Relaxed surfaces of Ba2NiMoO6 (Fm-3m)

Miller indices refer to the conventional cell with roughly a = 8.0 Å. A slab's termination, or an adsorbate's site, needn't be the most stable one. Unless it was free, the lattice is the bulk crystal's, which may come from another functional.

A (100) slab with OH added as an adsorbate (8 Ba, 1 H, 4 Mo, 4 Ni and 25 O atoms, net moment 1 μB), relaxed in r2SCAN+U with the first 16 atoms held:
42
Lattice="5.7049 0 0 0 11.4098 0 0 0 23.8679" pbc="T T F"
O 2.843 2.855 6.732
O 2.851 8.56 6.732
Ba 5.702 2.854 6.901
Ba 5.698 8.559 6.901
Mo 2.848 2.853 8.539
Mo 2.847 8.559 8.54
O 1.424 1.505 8.619
O 4.269 1.507 8.619
O 1.421 4.2 8.62
O 4.267 4.201 8.62
O 1.428 7.211 8.62
O 4.274 7.212 8.62
O 1.425 9.905 8.62
O 4.27 9.907 8.621
Ni 5.7 0.001 8.878
Ni 5.7 5.706 8.878
O 2.847 2.857 10.536
O 2.841 8.554 10.54
Ba 2.844 5.706 10.597
Ba 2.84 11.408 10.608
O 5.702 0.08 10.803
Ba 5.703 2.831 10.787
O 0.016 5.628 10.765
Ba 0.004 8.58 10.82
Ni 2.833 2.838 12.518
O 4.335 6.983 12.635
Ni 2.843 8.564 12.586
O 4.316 10.109 12.644
O 1.371 6.998 12.669
O 1.379 10.105 12.676
O 1.405 1.366 12.761
O 4.273 1.366 12.767
O 4.298 4.336 12.754
O 1.407 4.35 12.753
Mo 5.675 0.041 12.864
Mo 5.674 5.651 12.902
Ba 2.802 5.935 14.589
H 4.076 8.565 14.621
Ba 2.801 11.187 14.578
O 5.689 5.743 14.684
O 3.108 8.545 14.661
O 5.686 11.366 14.655

A (100) slab with OH added as an adsorbate (8 Ba, 1 H, 4 Mo, 4 Ni and 25 O atoms, net moment 1 μB), relaxed in r2SCAN+U with the first 16 atoms held:
42
Lattice="5.7049 0 0 0 11.4098 0 0 0 23.8679" pbc="T T F"
O 2.843 2.855 6.732
O 2.851 8.56 6.732
Ba 5.702 2.854 6.901
Ba 5.698 8.559 6.901
Mo 2.848 2.853 8.539
Mo 2.847 8.559 8.54
O 1.424 1.505 8.619
O 4.269 1.507 8.619
O 1.421 4.2 8.62
O 4.267 4.201 8.62
O 1.428 7.211 8.62
O 4.274 7.212 8.62
O 1.425 9.905 8.62
O 4.27 9.907 8.621
Ni 5.7 0.001 8.878
Ni 5.7 5.706 8.878
O 2.859 2.854 10.533
O 2.844 8.559 10.546
Ba 2.816 0.005 10.567
Ba 2.818 5.701 10.562
O 5.696 0.068 10.825
Ba 0.008 2.849 10.769
O 5.7 5.636 10.824
Ba 0.006 8.556 10.774
Ni 2.826 2.848 12.515
Ni 2.815 8.554 12.607
O 1.504 1.37 12.748
O 4.302 1.391 12.748
O 1.504 4.339 12.738
O 1.387 6.979 12.677
O 4.301 7.018 12.668
O 1.374 10.133 12.681
O 4.289 10.099 12.667
Mo 5.583 0.007 12.824
O 4.301 4.317 12.751
Mo 5.581 5.692 12.825
O 5.699 5.709 14.622
Ba 2.709 5.908 14.608
Ba 2.71 11.204 14.606
O 5.685 11.406 14.623
O 3.037 8.552 14.688
H 4.005 8.564 14.685

A (100) slab with OH added as an adsorbate (8 Ba, 1 H, 4 Mo, 4 Ni and 25 O atoms, net moment 1 μB), relaxed in r2SCAN+U with the first 16 atoms held:
42
Lattice="5.7049 0 0 0 11.4098 0 0 0 23.8679" pbc="T T F"
O 2.843 2.855 6.732
O 2.851 8.56 6.732
Ba 5.702 2.854 6.901
Ba 5.698 8.559 6.901
Mo 2.848 2.853 8.539
Mo 2.847 8.559 8.54
O 1.424 1.505 8.619
O 4.269 1.507 8.619
O 1.421 4.2 8.62
O 4.267 4.201 8.62
O 1.428 7.211 8.62
O 4.274 7.212 8.62
O 1.425 9.905 8.62
O 4.27 9.907 8.621
Ni 5.7 0.001 8.878
Ni 5.7 5.706 8.878
O 2.844 2.851 10.54
Ba 2.839 5.71 10.578
O 2.848 8.546 10.587
Ba 2.839 11.403 10.582
Ba 5.692 2.877 10.745
O 0.055 0.082 10.827
O 5.662 5.636 10.811
Ba 0.025 8.569 10.823
Ni 2.808 2.876 12.51
O 4.165 7.058 12.562
Ni 2.877 8.534 12.553
O 1.663 10.016 12.588
O 4.45 10.102 12.629
O 1.464 1.333 12.746
O 4.189 4.368 12.746
O 1.311 7.007 12.666
Mo 5.647 0.119 12.811
O 4.323 1.395 12.813
O 1.309 4.324 12.797
Mo 5.665 5.663 12.805
Ba 2.793 5.883 14.528
O 3.12 8.539 14.503
H 4.089 8.497 14.47
Ba 2.779 11.161 14.548
O 5.559 5.82 14.598
O 0.112 11.292 14.589

A (100) slab with O added as an adsorbate (8 Ba, 4 Mo, 4 Ni and 25 O atoms, net moment 2 μB), relaxed in r2SCAN+U with the first 16 atoms held:
41
Lattice="5.7049 0 0 0 11.4098 0 0 0 23.8679" pbc="T T F"
O 2.843 2.855 6.732
O 2.851 8.56 6.732
Ba 5.702 2.854 6.901
Ba 5.698 8.559 6.901
Mo 2.848 2.853 8.539
Mo 2.847 8.559 8.54
O 1.424 1.505 8.619
O 4.269 1.507 8.619
O 1.421 4.2 8.62
O 4.267 4.201 8.62
O 1.428 7.211 8.62
O 4.274 7.212 8.62
O 1.425 9.905 8.62
O 4.27 9.907 8.621
Ni 5.7 0.001 8.878
Ni 5.7 5.706 8.878
Ba 2.883 0.031 10.565
O 2.801 2.855 10.552
Ba 2.882 5.681 10.561
O 2.853 8.559 10.554
Ba 0.018 8.554 10.71
Ba 5.673 2.848 10.809
O 5.692 5.772 10.836
O 5.692 11.337 10.838
O 4.062 1.47 12.516
O 4.069 4.25 12.511
Ni 2.996 8.56 12.523
O 1.372 1.316 12.573
Ni 2.879 2.863 12.568
O 1.382 4.389 12.57
Mo 0.165 5.83 12.811
O 4.347 7.024 12.758
O 1.472 7.098 12.819
O 1.475 10.007 12.824
O 4.34 10.109 12.756
Mo 0.176 11.28 12.814
O 2.859 2.862 14.366
O 5.685 0.18 14.563
Ba 3.004 0.437 14.614
Ba 2.994 5.285 14.613
O 5.683 5.52 14.56

A (100) slab with O added as an adsorbate (8 Ba, 4 Mo, 4 Ni and 25 O atoms, net moment 2 μB), relaxed in r2SCAN+U with the first 16 atoms held:
41
Lattice="5.7049 0 0 0 11.4098 0 0 0 23.8679" pbc="T T F"
O 2.843 2.855 6.732
O 2.851 8.56 6.732
Ba 5.702 2.854 6.901
Ba 5.698 8.559 6.901
Mo 2.848 2.853 8.539
Mo 2.847 8.559 8.54
O 1.424 1.505 8.619
O 4.269 1.507 8.619
O 1.421 4.2 8.62
O 4.267 4.201 8.62
O 1.428 7.211 8.62
O 4.274 7.212 8.62
O 1.425 9.905 8.62
O 4.27 9.907 8.621
Ni 5.7 0.001 8.878
Ni 5.7 5.706 8.878
O 2.851 8.551 10.54
O 2.851 2.845 10.616
Ba 2.854 5.71 10.584
Ba 2.851 11.398 10.588
Ba 0.002 2.843 10.83
O 0.002 5.754 10.809
Ba 0.003 8.551 10.769
O 0.004 11.342 10.81
Ni 2.86 2.841 12.532
Ni 2.863 8.544 12.511
O 1.42 1.325 12.617
O 4.278 1.317 12.614
O 1.436 4.367 12.615
O 4.293 4.361 12.618
Mo 0.009 5.741 12.811
O 1.418 7.047 12.762
O 4.295 7.042 12.765
O 4.3 10.044 12.76
O 1.425 10.05 12.764
Mo 0.007 11.349 12.807
O 2.863 2.846 14.343
Ba 2.858 0.189 14.516
Ba 2.861 5.499 14.52
O 0.002 0.088 14.596
O 0.008 5.596 14.6

A (100) slab with O added as an adsorbate (8 Ba, 4 Mo, 4 Ni and 25 O atoms), relaxed in r2SCAN+U with the first 16 atoms held:
41
Lattice="5.7049 0 0 0 11.4098 0 0 0 23.8679" pbc="T T F"
O 2.843 2.855 6.732
O 2.851 8.56 6.732
Ba 5.702 2.854 6.901
Ba 5.698 8.559 6.901
Mo 2.848 2.853 8.539
Mo 2.847 8.559 8.54
O 1.424 1.505 8.619
O 4.269 1.507 8.619
O 1.421 4.2 8.62
O 4.267 4.201 8.62
O 1.428 7.211 8.62
O 4.274 7.212 8.62
O 1.425 9.905 8.62
O 4.27 9.907 8.621
Ni 5.7 0.001 8.878
Ni 5.7 5.706 8.878
O 2.849 8.559 10.537
Ba 2.846 0.004 10.579
O 2.847 2.852 10.601
Ba 2.849 5.703 10.578
Ba 5.7 8.559 10.739
Ba 5.7 2.853 10.838
O 0.063 5.783 10.817
O 5.633 11.335 10.817
Ni 2.845 2.851 12.542
Ni 2.848 8.558 12.509
O 1.274 1.286 12.636
O 4.099 1.374 12.585
O 1.599 4.332 12.582
O 4.424 4.423 12.637
O 1.502 7.043 12.738
O 4.194 10.074 12.738
Mo 5.697 5.799 12.811
O 4.369 7.105 12.801
O 1.326 10.014 12.8
Mo 5.701 11.319 12.81
O 2.847 2.852 14.357
Ba 2.849 0.218 14.532
Ba 2.845 5.487 14.531
O 5.562 0.093 14.593
O 0.136 5.614 14.593

A (100) slab with O2H added as an adsorbate (8 Ba, 1 H, 4 Mo, 4 Ni and 26 O atoms, net moment 1 μB), relaxed in r2SCAN+U with the first 16 atoms held:
43
Lattice="5.7049 0 0 0 11.4098 0 0 0 23.8679" pbc="T T F"
O 2.843 2.855 6.732
O 2.851 8.56 6.732
Ba 5.702 2.854 6.901
Ba 5.698 8.559 6.901
Mo 2.848 2.853 8.539
Mo 2.847 8.559 8.54
O 1.424 1.505 8.619
O 4.269 1.507 8.619
O 1.421 4.2 8.62
O 4.267 4.201 8.62
O 1.428 7.211 8.62
O 4.274 7.212 8.62
O 1.425 9.905 8.62
O 4.27 9.907 8.621
Ni 5.7 0.001 8.878
Ni 5.7 5.706 8.878
O 2.844 2.855 10.532
O 2.843 8.555 10.542
Ba 2.849 0.011 10.612
Ba 2.847 5.697 10.605
Ba 0.004 2.835 10.809
O 0.004 5.777 10.773
Ba 5.696 8.576 10.793
O 0.008 11.345 10.808
Ni 2.85 8.567 12.51
O 4.294 1.298 12.637
Ni 2.876 2.857 12.57
O 4.328 4.41 12.634
O 1.361 1.338 12.722
O 1.378 4.4 12.679
O 1.401 7.061 12.766
O 4.296 7.062 12.761
O 4.277 10.043 12.757
O 1.405 10.057 12.773
Mo 5.704 5.758 12.912
Mo 0.002 11.367 12.873
H 1.074 2.739 14.515
Ba 2.869 0.233 14.621
O 2.997 2.854 14.617
Ba 2.837 5.449 14.62
O 5.664 0.032 14.657
O 5.683 5.673 14.687
O 1.679 2.855 15.275

A (100) slab with O2H added as an adsorbate (8 Ba, 1 H, 4 Mo, 4 Ni and 26 O atoms, net moment 1 μB), relaxed in r2SCAN+U with the first 16 atoms held:
43
Lattice="5.7049 0 0 0 11.4098 0 0 0 23.8679" pbc="T T F"
O 2.843 2.855 6.732
O 2.851 8.56 6.732
Ba 5.702 2.854 6.901
Ba 5.698 8.559 6.901
Mo 2.848 2.853 8.539
Mo 2.847 8.559 8.54
O 1.424 1.505 8.619
O 4.269 1.507 8.619
O 1.421 4.2 8.62
O 4.267 4.201 8.62
O 1.428 7.211 8.62
O 4.274 7.212 8.62
O 1.425 9.905 8.62
O 4.27 9.907 8.621
Ni 5.7 0.001 8.878
Ni 5.7 5.706 8.878
O 2.848 2.855 10.535
Ba 2.857 5.714 10.576
O 2.849 8.566 10.585
Ba 2.846 11.405 10.577
Ba 5.703 2.84 10.748
O 0.032 0.059 10.812
O 5.652 5.64 10.822
Ba 5.687 8.553 10.827
Ni 2.865 2.843 12.5
O 4.073 7.071 12.607
Ni 2.844 8.578 12.583
O 1.548 10.068 12.588
O 1.49 1.342 12.731
O 4.217 4.375 12.736
O 1.273 7.018 12.656
O 4.388 10.095 12.678
Mo 0.004 0.049 12.813
O 4.363 1.376 12.778
O 1.359 4.315 12.786
Mo 0.038 5.613 12.815
Ba 2.894 5.928 14.541
Ba 2.852 11.235 14.522
O 5.598 5.758 14.597
O 2.603 8.579 14.586
O 0.119 11.358 14.602
O 3.875 8.546 15.348
H 3.527 8.593 16.251

A (100) slab with O2H added as an adsorbate (8 Ba, 1 H, 4 Mo, 4 Ni and 26 O atoms, net moment 1 μB), relaxed in r2SCAN+U with the first 16 atoms held:
43
Lattice="5.7049 0 0 0 11.4098 0 0 0 23.8679" pbc="T T F"
O 2.843 2.855 6.732
O 2.851 8.56 6.732
Ba 5.702 2.854 6.901
Ba 5.698 8.559 6.901
Mo 2.848 2.853 8.539
Mo 2.847 8.559 8.54
O 1.424 1.505 8.619
O 4.269 1.507 8.619
O 1.421 4.2 8.62
O 4.267 4.201 8.62
O 1.428 7.211 8.62
O 4.274 7.212 8.62
O 1.425 9.905 8.62
O 4.27 9.907 8.621
Ni 5.7 0.001 8.878
Ni 5.7 5.706 8.878
O 2.85 2.848 10.536
Ba 2.85 5.713 10.589
O 2.847 8.575 10.598
Ba 2.858 11.4 10.589
Ba 5.704 2.874 10.729
O 5.622 0.066 10.824
O 0.043 5.632 10.811
Ba 5.689 8.553 10.837
Ni 2.864 2.877 12.507
Ni 2.806 8.552 12.537
O 1.552 7.087 12.57
O 1.312 10.149 12.625
O 4.197 1.309 12.736
O 1.509 4.378 12.73
O 4.392 6.986 12.651
O 4.164 9.914 12.716
Mo 0.028 0.126 12.804
O 1.337 1.425 12.787
O 4.379 4.306 12.796
Mo 0.005 5.626 12.811
H 4.545 8.99 14.258
O 2.695 8.571 14.468
O 0.14 5.786 14.589
Ba 2.87 5.957 14.559
Ba 2.852 11.202 14.578
O 5.606 11.33 14.585
O 4.033 8.656 15.05

A (100) slab with O2H added as an adsorbate (8 Ba, 1 H, 4 Mo, 4 Ni and 26 O atoms, net moment 1 μB), relaxed in r2SCAN+U with the first 16 atoms held:
43
Lattice="5.7049 0 0 0 11.4098 0 0 0 23.8679" pbc="T T F"
O 2.843 2.855 6.732
O 2.851 8.56 6.732
Ba 5.702 2.854 6.901
Ba 5.698 8.559 6.901
Mo 2.848 2.853 8.539
Mo 2.847 8.559 8.54
O 1.424 1.505 8.619
O 4.269 1.507 8.619
O 1.421 4.2 8.62
O 4.267 4.201 8.62
O 1.428 7.211 8.62
O 4.274 7.212 8.62
O 1.425 9.905 8.62
O 4.27 9.907 8.621
Ni 5.7 0.001 8.878
Ni 5.7 5.706 8.878
O 2.843 2.853 10.547
O 2.83 8.559 10.535
Ba 2.873 5.713 10.569
Ba 2.872 11.403 10.57
Ba 5.696 2.853 10.774
O 0.015 5.766 10.828
Ba 5.688 8.558 10.767
O 0.008 11.357 10.824
Ni 2.869 8.559 12.513
Ni 2.895 2.861 12.569
O 1.39 1.334 12.72
O 4.312 1.277 12.67
O 1.379 4.366 12.727
O 4.3 4.437 12.663
O 4.183 7.071 12.733
O 1.394 10.032 12.745
O 4.194 10.042 12.726
Mo 0.093 5.722 12.833
O 1.387 7.086 12.754
Mo 0.093 11.394 12.834
H 1.083 2.896 14.542
Ba 2.947 0.237 14.636
O 3.009 2.862 14.629
Ba 2.949 5.492 14.635
O 5.666 5.729 14.623
O 5.673 11.385 14.622
O 1.697 2.87 15.301

A (100) slab with O2H added as an adsorbate (8 Ba, 1 H, 4 Mo, 4 Ni and 26 O atoms, net moment 1 μB), relaxed in r2SCAN+U with the first 16 atoms held:
43
Lattice="5.7049 0 0 0 11.4098 0 0 0 23.8679" pbc="T T F"
O 2.843 2.855 6.732
O 2.851 8.56 6.732
Ba 5.702 2.854 6.901
Ba 5.698 8.559 6.901
Mo 2.848 2.853 8.539
Mo 2.847 8.559 8.54
O 1.424 1.505 8.619
O 4.269 1.507 8.619
O 1.421 4.2 8.62
O 4.267 4.201 8.62
O 1.428 7.211 8.62
O 4.274 7.212 8.62
O 1.425 9.905 8.62
O 4.27 9.907 8.621
Ni 5.7 0.001 8.878
Ni 5.7 5.706 8.878
O 2.844 8.555 10.538
Ba 2.85 0.009 10.586
O 2.848 2.866 10.592
Ba 2.835 5.696 10.589
Ba 5.696 8.575 10.73
Ba 0.007 2.85 10.831
O 0.071 5.774 10.824
O 5.651 11.334 10.814
Ni 2.893 2.855 12.536
Ni 2.833 8.584 12.507
O 4.122 1.377 12.565
O 4.393 4.436 12.625
O 1.291 1.286 12.655
O 1.553 4.234 12.689
O 1.495 7.021 12.741
O 4.185 10.083 12.732
Mo 5.671 5.827 12.803
O 4.36 7.127 12.792
O 1.317 10.008 12.804
Mo 5.699 11.327 12.814
H 1.136 3.262 14.283
O 2.999 2.874 14.471
O 5.551 0.086 14.591
Ba 2.841 0.262 14.564
Ba 2.838 5.501 14.578
O 0.096 5.616 14.582
O 1.663 2.949 15.065

A (100) slab with O2H added as an adsorbate (8 Ba, 1 H, 4 Mo, 4 Ni and 26 O atoms, net moment 1 μB), relaxed in r2SCAN+U with the first 16 atoms held:
43
Lattice="5.7049 0 0 0 11.4098 0 0 0 23.8679" pbc="T T F"
O 2.843 2.855 6.732
O 2.851 8.56 6.732
Ba 5.702 2.854 6.901
Ba 5.698 8.559 6.901
Mo 2.848 2.853 8.539
Mo 2.847 8.559 8.54
O 1.424 1.505 8.619
O 4.269 1.507 8.619
O 1.421 4.2 8.62
O 4.267 4.201 8.62
O 1.428 7.211 8.62
O 4.274 7.212 8.62
O 1.425 9.905 8.62
O 4.27 9.907 8.621
Ni 5.7 0.001 8.878
Ni 5.7 5.706 8.878
Ba 2.86 0.005 10.522
O 2.849 2.842 10.543
O 2.839 8.571 10.539
Ba 2.855 5.707 10.603
Ba 5.7 2.911 10.764
O 0.037 5.754 10.814
Ba 5.693 8.538 10.768
O 5.684 11.34 10.846
Ni 2.815 8.543 12.513
Ni 2.894 2.893 12.577
O 4.208 1.154 12.653
O 1.352 1.391 12.724
O 1.404 4.358 12.722
O 4.334 4.388 12.654
O 4.309 7.075 12.74
Mo 0.117 0.057 12.829
Mo 0.019 5.741 12.838
O 1.448 7.059 12.758
O 4.16 9.943 12.841
O 1.364 10.063 12.76
H 1.099 3.068 14.502
O 5.643 0.006 14.617
O 3.015 2.881 14.629
Ba 2.889 5.515 14.603
O 5.698 5.69 14.631
Ba 2.936 0.287 14.7
O 1.685 2.901 15.269

A (100) slab (8 Ba, 4 Mo, 4 Ni and 24 O atoms), relaxed in r2SCAN+U with the first 16 atoms held:
40
Lattice="5.7049 0 0 0 11.4098 0 0 0 23.8679" pbc="T T F"
O 2.843 2.855 6.732
O 2.851 8.56 6.732
Ba 5.702 2.854 6.901
Ba 5.698 8.559 6.901
Mo 2.848 2.853 8.539
Mo 2.847 8.559 8.54
O 1.424 1.505 8.619
O 4.269 1.507 8.619
O 1.421 4.2 8.62
O 4.267 4.201 8.62
O 1.428 7.211 8.62
O 4.274 7.212 8.62
O 1.425 9.905 8.62
O 4.27 9.907 8.621
Ni 5.7 0.001 8.878
Ni 5.7 5.706 8.878
O 2.846 2.853 10.531
O 2.848 8.559 10.532
Ba 2.847 0.001 10.568
Ba 2.848 5.706 10.568
O 5.7 0.002 10.837
Ba 5.7 2.854 10.8
O 5.699 5.705 10.837
Ba 5.699 8.559 10.801
Ni 2.847 2.853 12.49
Ni 2.847 8.558 12.49
O 1.416 1.349 12.749
O 4.275 1.348 12.748
O 1.418 4.36 12.749
O 4.278 4.358 12.748
O 1.416 7.053 12.748
O 4.276 7.053 12.748
O 1.418 10.065 12.748
O 4.278 10.063 12.747
Mo 5.699 0.001 12.829
Mo 5.699 5.706 12.829
Ba 2.847 0.001 14.467
Ba 2.847 5.705 14.467
O 5.699 0 14.636
O 5.698 5.706 14.636
